Relaxed structures: Im-3m Li(110) on Cm ScAl3N4(010) [wurtzite (11-20)]

20 cells of Li(110) on 3 of ScAl3N4(010), with [1-1-3] along [102]; the film is strained by +0.8% and −1.4% in the plane and +0.3% along its normal. The learned potential PET-MAD placed the film on the substrate, for up to three pairs of terminations. DFT then relaxed up to 6 Å on each side of the interface, with the rest of the substrate held and the rest of the film rigid, and the same atoms of each slab alone.

The interface (Al108Li100N144Sc36), relaxed in r2SCAN+rVV10:
388
Lattice="5.5923 10.1111 0 -11.1836 10.1111 0 0 0 43.2" pbc="T T F"
Sc -2.876 4.989 7.04
Sc 2.716 4.989 7.04
Sc -2.875 15.1 7.04
N -6.631 9.406 7.121
N -1.039 9.406 7.121
N 4.553 9.406 7.121
N -0.95 4.471 7.324
N -6.542 14.582 7.324
N -0.95 14.582 7.324
N -2.813 6.927 7.401
N 2.779 6.927 7.401
N -8.326 12.045 7.406
N -2.734 12.045 7.406
N 2.858 12.045 7.406
N -2.813 17.038 7.401
Al -6.777 7.66 7.525
Al -1.185 7.66 7.525
Al -8.17 10.241 7.49
Al -2.578 10.241 7.49
Al 3.014 10.241 7.49
Al -6.776 17.771 7.525
Al -1.108 2.709 7.618
Al -6.7 12.82 7.618
Al -1.108 12.82 7.618
N -3.865 4.414 8.735
N 1.727 4.414 8.735
Sc -5.566 10.06 8.716
Sc 0.026 10.06 8.716
N -3.864 14.525 8.735
Sc -5.566 20.171 8.716
Al -5.61 5.096 8.813
Al -0.018 5.096 8.813
Al -5.609 15.207 8.813
N 0.006 2.033 8.912
N -5.59 7.06 8.869
N 0.002 7.06 8.869
Al -3.723 7.601 8.857
Al 1.869 7.601 8.857
N -9.179 9.515 8.854
N -3.587 9.515 8.854
N 2.005 9.515 8.854
N -5.586 12.145 8.912
N 0.006 12.145 8.912
Al -9.354 12.659 8.861
Al -3.762 12.659 8.861
Al 1.83 12.659 8.861
N -5.59 17.171 8.869
Al -3.723 17.712 8.857
Sc -2.82 5.04 10.393
Sc 2.772 5.04 10.393
N -6.603 9.48 10.393
N -1.011 9.48 10.393
N 4.581 9.48 10.393
Sc -2.819 15.152 10.393
Al -0.906 2.615 10.502
N -0.816 4.523 10.458
N -2.808 7.117 10.48
N 2.784 7.117 10.48
Al -6.548 7.603 10.486
Al -0.956 7.603 10.486
Al -8.343 10.146 10.461
Al -2.751 10.146 10.461
Al 2.841 10.146 10.461
N -8.364 12.119 10.465
N -2.772 12.119 10.465
N 2.82 12.119 10.465
Al -6.498 12.726 10.502
Al -0.906 12.726 10.502
N -6.408 14.634 10.458
N -0.816 14.634 10.458
N -2.808 17.228 10.48
Al -6.548 17.714 10.486
N 0.002 2.079 12.046
N -3.834 4.414 12.046
N 1.758 4.414 12.046
Al -5.555 5.108 12.046
Al 0.037 5.108 12.046
N -5.553 7.067 12.046
N 0.039 7.067 12.046
Al -3.685 7.681 12.046
Al 1.907 7.681 12.046
N -9.186 9.583 12.046
N -3.594 9.583 12.046
N 1.998 9.583 12.046
Sc -11.182 10.11 12.046
Sc -5.59 10.11 12.046
Sc 0.002 10.11 12.046
N -5.589 12.19 12.046
N 0.003 12.19 12.046
Al -9.321 12.655 12.046
Al -3.729 12.655 12.046
Al 1.863 12.655 12.046
N -3.834 14.525 12.046
Al -5.555 15.219 12.046
N -5.552 17.179 12.046
Al -3.685 17.792 12.046
Al -0.889 2.625 13.647
N -0.798 4.527 13.647
Sc -2.795 5.054 13.647
N -2.793 7.134 13.647
N 2.798 7.134 13.647
Al -6.525 7.6 13.647
Al -0.933 7.6 13.647
N -6.63 9.47 13.647
N -1.038 9.47 13.647
N 4.554 9.47 13.647
Al -8.351 10.163 13.647
Al -2.759 10.163 13.647
Al 2.833 10.163 13.647
N -8.349 12.123 13.647
N -2.757 12.123 13.647
N 2.835 12.123 13.647
Al -6.481 12.736 13.647
Al -0.889 12.736 13.647
N -6.39 14.639 13.647
N -0.798 14.639 13.647
Sc -8.386 15.165 13.647
Sc -2.794 15.165 13.647
N -2.793 17.245 13.647
Al -6.525 17.711 13.647
N 0.002 2.079 15.248
N -3.834 4.414 15.248
N 1.758 4.414 15.248
Al -5.555 5.108 15.248
Al 0.037 5.108 15.248
N -5.553 7.067 15.248
N 0.039 7.067 15.248
Al -3.685 7.681 15.248
Al 1.907 7.681 15.248
N -9.186 9.583 15.248
N -3.594 9.583 15.248
N 1.998 9.583 15.248
Sc -11.182 10.11 15.248
Sc -5.59 10.11 15.248
Sc 0.002 10.11 15.248
N -5.589 12.19 15.248
N 0.003 12.19 15.248
Al -9.321 12.655 15.248
Al -3.729 12.655 15.248
Al 1.863 12.655 15.248
N -3.834 14.525 15.248
Al -5.555 15.219 15.248
N -5.552 17.179 15.248
Al -3.685 17.792 15.248
Al -0.889 2.625 16.849
N -0.798 4.527 16.849
Sc -2.795 5.054 16.849
N -2.793 7.134 16.849
N 2.798 7.134 16.849
Al -6.525 7.6 16.849
Al -0.933 7.6 16.849
N -6.63 9.47 16.849
N -1.038 9.47 16.849
N 4.554 9.47 16.849
Al -8.351 10.163 16.849
Al -2.759 10.163 16.849
Al 2.833 10.163 16.849
N -8.349 12.123 16.849
N -2.757 12.123 16.849
N 2.835 12.123 16.849
Al -6.481 12.736 16.849
Al -0.889 12.736 16.849
N -6.39 14.639 16.849
N -0.798 14.639 16.849
Sc -8.386 15.165 16.849
Sc -2.794 15.165 16.849
N -2.793 17.245 16.849
Al -6.525 17.711 16.849
N 0.002 2.079 18.449
N -3.834 4.414 18.449
N 1.758 4.414 18.449
Al -5.555 5.108 18.449
Al 0.037 5.108 18.449
N -5.553 7.067 18.449
N 0.039 7.067 18.449
Al -3.685 7.681 18.449
Al 1.907 7.681 18.449
N -9.186 9.583 18.449
N -3.594 9.583 18.449
N 1.998 9.583 18.449
Sc -11.182 10.11 18.449
Sc -5.59 10.11 18.449
Sc 0.002 10.11 18.449
N -5.589 12.19 18.449
N 0.003 12.19 18.449
Al -9.321 12.655 18.449
Al -3.729 12.655 18.449
Al 1.863 12.655 18.449
N -3.834 14.525 18.449
Al -5.555 15.219 18.449
N -5.552 17.179 18.449
Al -3.685 17.792 18.449
Al -0.901 2.617 20.03
N -0.811 4.522 20.04
N -2.788 7.105 20.015
N 2.805 7.102 20.011
Al -6.528 7.604 20.036
Al -0.941 7.605 20.036
Al -8.344 10.17 20.037
Al 2.831 10.163 20.043
N -8.361 12.138 20.047
N 2.818 12.133 20.043
Al -6.49 12.726 20.045
Al -0.906 12.718 20.039
N -6.401 14.63 20.043
N -0.807 14.624 20.042
N -2.782 17.213 20.009
Al -6.532 17.717 20.033
Sc -2.811 5.028 20.1
N -6.611 9.484 20.078
N -1.024 9.484 20.082
N 4.566 9.485 20.076
Al -2.759 10.163 20.053
N -2.778 12.132 20.053
Sc -8.401 15.137 20.098
Sc -2.807 15.136 20.092
N -0.025 2.043 21.605
Al -5.579 5.093 21.646
Al 0.01 5.103 21.645
N -5.556 7.056 21.62
N 0.027 7.068 21.624
Al -3.685 7.651 21.592
Al 1.898 7.651 21.579
N -9.194 9.564 21.591
N -3.598 9.558 21.627
N 1.971 9.555 21.598
N -0.042 12.139 21.629
N -5.626 12.154 21.642
Al -9.365 12.665 21.62
Al -3.782 12.655 21.632
Al 1.801 12.651 21.602
Al -5.585 15.213 21.647
N -5.558 17.179 21.616
Al -3.689 17.772 21.572
N -3.847 4.41 21.748
N 1.746 4.424 21.749
Sc -5.595 10.07 21.734
N -3.851 14.528 21.731
Sc -5.598 20.188 21.73
Sc -0.029 10.053 21.758
N -2.779 7.043 23.143
N 2.818 7.063 23.133
N -2.778 17.185 23.13
Al -0.974 2.553 23.18
N -0.879 4.455 23.191
Al -6.53 7.551 23.219
Al -0.944 7.557 23.24
Al 2.771 10.131 23.214
Al -8.397 10.155 23.202
N -8.404 12.107 23.221
N -2.843 12.101 23.238
N 2.756 12.086 23.191
Al -6.537 12.677 23.249
Al -0.989 12.663 23.213
N -6.461 14.592 23.217
N -0.878 14.566 23.198
Al -6.539 17.706 23.206
N -6.685 9.422 23.335
N 4.49 9.452 23.333
Al -2.828 10.13 23.278
N -1.098 9.426 23.401
Sc -2.865 15.129 23.415
Sc -2.858 4.986 23.456
Sc 2.731 4.997 23.459
Al -3.77 7.666 24.61
Al 1.825 7.713 24.585
Al -9.589 12.537 24.646
Al 1.582 12.558 24.57
Al -3.749 17.877 24.572
N -0.144 1.883 24.702
N 0.112 6.943 24.726
N -5.516 6.953 24.745
N -3.808 9.511 24.726
N -9.388 9.611 24.652
N 1.799 9.564 24.682
Al -3.963 12.651 24.688
N -5.5 17.193 24.732
Al -0.047 5.037 24.778
N -5.678 11.984 24.805
N -0.141 12.007 24.762
Al -0.067 15.153 24.785
Al -5.642 15.297 24.77
Sc -5.743 9.929 25.042
N -3.967 4.222 25.103
N 1.637 4.23 25.114
Sc -0.111 9.986 25.102
Sc 5.457 9.981 25.05
N -3.983 14.476 25.056
Li -1.323 7.061 26.149
Li -6.97 17.274 26.144
Li -1.344 2.312 26.18
Li -6.959 7.159 26.225
Li -1.487 12.301 26.214
Li -6.949 12.481 26.232
Li -2.581 14.828 26.398
Li -8.171 14.869 26.433
Li -2.608 4.704 26.493
Li -3.042 9.335 26.529
Li 2.503 9.575 26.515
Li -8.708 9.804 26.457
Li -4.647 6.434 26.678
Li 0.999 6.541 26.674
Li 0.687 13.516 26.716
Li -4.653 17.036 26.766
Li 0.78 3.625 26.85
Li -4.83 14.144 26.862
Li -4.562 11.506 27.03
Li -0.172 0.53 28.421
Li -6.53 15.604 28.646
Li -0.662 8.898 28.695
Li -6.474 10.25 28.675
Li -0.834 14.866 28.727
Li 2.379 11.149 28.837
Li -8.856 11.982 28.76
Li -0.705 5.791 28.884
Li -3.238 7.075 28.892
Li 2.047 7.761 28.921
Li -6.364 18.307 28.949
Li -8.988 8.59 28.954
Li -0.495 11.693 28.979
Li -3.131 12.873 28.954
Li -0.928 3.099 29.118
Li -6.103 7.566 29.105
Li -3.691 4.055 29.242
Li -3.582 9.991 29.243
Li -6.065 13.039 29.188
Li -3.607 15.88 29.183
Li 1.992 4.746 29.285
Li 0.723 3.753 31.478
Li -2.073 4.764 31.478
Li -4.869 5.775 31.478
Li 0.723 6.786 31.478
Li -2.073 7.798 31.478
Li -4.869 8.809 31.478
Li 3.519 8.809 31.478
Li -7.665 9.82 31.478
Li 0.723 9.82 31.478
Li -10.461 10.831 31.478
Li -2.073 10.831 31.478
Li -4.869 11.842 31.478
Li 3.519 11.842 31.478
Li -7.665 12.853 31.478
Li 0.723 12.853 31.478
Li -2.073 13.864 31.478
Li -4.869 14.875 31.478
Li -7.665 15.886 31.478
Li -2.073 16.898 31.478
Li -4.869 17.909 31.478
Li -0.668 2.736 33.899
Li -3.464 3.747 33.899
Li 2.128 4.758 33.899
Li -0.668 5.769 33.899
Li -3.464 6.78 33.899
Li -6.26 7.791 33.899
Li 2.128 7.791 33.899
Li -9.056 8.802 33.899
Li -0.668 8.802 33.899
Li -3.464 9.813 33.899
Li 4.924 9.813 33.899
Li -6.26 10.825 33.899
Li 2.128 10.825 33.899
Li -9.056 11.836 33.899
Li -0.668 11.836 33.899
Li -3.464 12.847 33.899
Li -6.26 13.858 33.899
Li -0.668 14.869 33.899
Li -3.464 15.88 33.899
Li -6.26 16.891 33.899
Li 0.724 3.752 36.266
Li -2.072 4.763 36.266
Li -4.868 5.774 36.266
Li 0.724 6.785 36.266
Li -2.072 7.796 36.266
Li -4.868 8.808 36.266
Li 3.52 8.808 36.266
Li -7.664 9.819 36.266
Li 0.724 9.819 36.266
Li -10.46 10.83 36.266
Li -2.072 10.83 36.266
Li -4.868 11.841 36.266
Li 3.52 11.841 36.266
Li -7.664 12.852 36.266
Li 0.724 12.852 36.266
Li -2.072 13.863 36.266
Li -4.868 14.874 36.266
Li -7.664 15.885 36.266
Li -2.072 16.896 36.266
Li -4.868 17.908 36.266

The strained slab of Im-3m Li(110) alone (Li100), relaxed in r2SCAN+rVV10:
100
Lattice="5.5923 10.1111 0 -11.1836 10.1111 0 0 0 23.04" pbc="T T F"
Li 0.785 3.635 6.735
Li -2.011 4.646 6.735
Li -4.807 5.657 6.735
Li 0.785 6.668 6.735
Li -2.011 7.679 6.735
Li -4.807 8.691 6.735
Li 3.581 8.691 6.735
Li -7.603 9.702 6.735
Li 0.785 9.702 6.735
Li -10.399 10.713 6.735
Li -2.011 10.713 6.735
Li -4.807 11.724 6.735
Li 3.581 11.724 6.735
Li -7.603 12.735 6.735
Li 0.785 12.735 6.735
Li -2.011 13.746 6.735
Li -4.807 14.757 6.735
Li -7.603 15.768 6.735
Li -2.011 16.779 6.735
Li -4.807 17.791 6.735
Li -0.609 2.62 9.101
Li -3.405 3.632 9.101
Li 2.187 4.643 9.101
Li -0.609 5.654 9.101
Li -3.405 6.665 9.101
Li -6.201 7.676 9.101
Li 2.187 7.676 9.101
Li -8.997 8.687 9.101
Li -0.609 8.687 9.101
Li -3.405 9.698 9.101
Li 4.984 9.698 9.101
Li -6.2 10.709 9.101
Li 2.188 10.709 9.101
Li -8.996 11.72 9.101
Li -0.608 11.72 9.101
Li -3.404 12.732 9.101
Li -6.2 13.743 9.101
Li -0.608 14.754 9.101
Li -3.404 15.765 9.101
Li -6.2 16.776 9.101
Li 0.784 3.635 11.517
Li -2.012 4.646 11.517
Li -4.808 5.657 11.517
Li 0.784 6.668 11.517
Li -2.011 7.679 11.517
Li -4.807 8.69 11.517
Li 3.581 8.69 11.517
Li -7.603 9.701 11.517
Li 0.785 9.701 11.517
Li -10.399 10.712 11.517
Li -2.011 10.712 11.517
Li -4.807 11.724 11.517
Li 3.581 11.724 11.517
Li -7.603 12.735 11.517
Li 0.785 12.735 11.517
Li -2.011 13.746 11.517
Li -4.807 14.757 11.517
Li -7.603 15.768 11.517
Li -2.011 16.779 11.517
Li -4.807 17.79 11.517
Li -0.606 2.617 13.938
Li -3.402 3.628 13.938
Li 2.19 4.639 13.938
Li -0.606 5.65 13.938
Li -3.402 6.662 13.938
Li -6.198 7.673 13.938
Li 2.19 7.673 13.938
Li -8.994 8.684 13.938
Li -0.606 8.684 13.938
Li -3.402 9.695 13.938
Li 4.986 9.695 13.938
Li -6.198 10.706 13.938
Li 2.19 10.706 13.938
Li -8.994 11.717 13.938
Li -0.606 11.717 13.938
Li -3.402 12.728 13.938
Li -6.198 13.739 13.938
Li -0.606 14.751 13.938
Li -3.402 15.762 13.938
Li -6.198 16.773 13.938
Li 0.786 3.633 16.305
Li -2.01 4.645 16.305
Li -4.806 5.656 16.305
Li 0.786 6.667 16.305
Li -2.01 7.678 16.305
Li -4.806 8.689 16.305
Li 3.582 8.689 16.305
Li -7.602 9.7 16.305
Li 0.786 9.7 16.305
Li -10.398 10.711 16.305
Li -2.01 10.711 16.305
Li -4.806 11.723 16.305
Li 3.582 11.722 16.305
Li -7.602 12.734 16.305
Li 0.786 12.734 16.305
Li -2.01 13.745 16.305
Li -4.806 14.756 16.305
Li -7.602 15.767 16.305
Li -2.01 16.778 16.305
Li -4.806 17.789 16.305
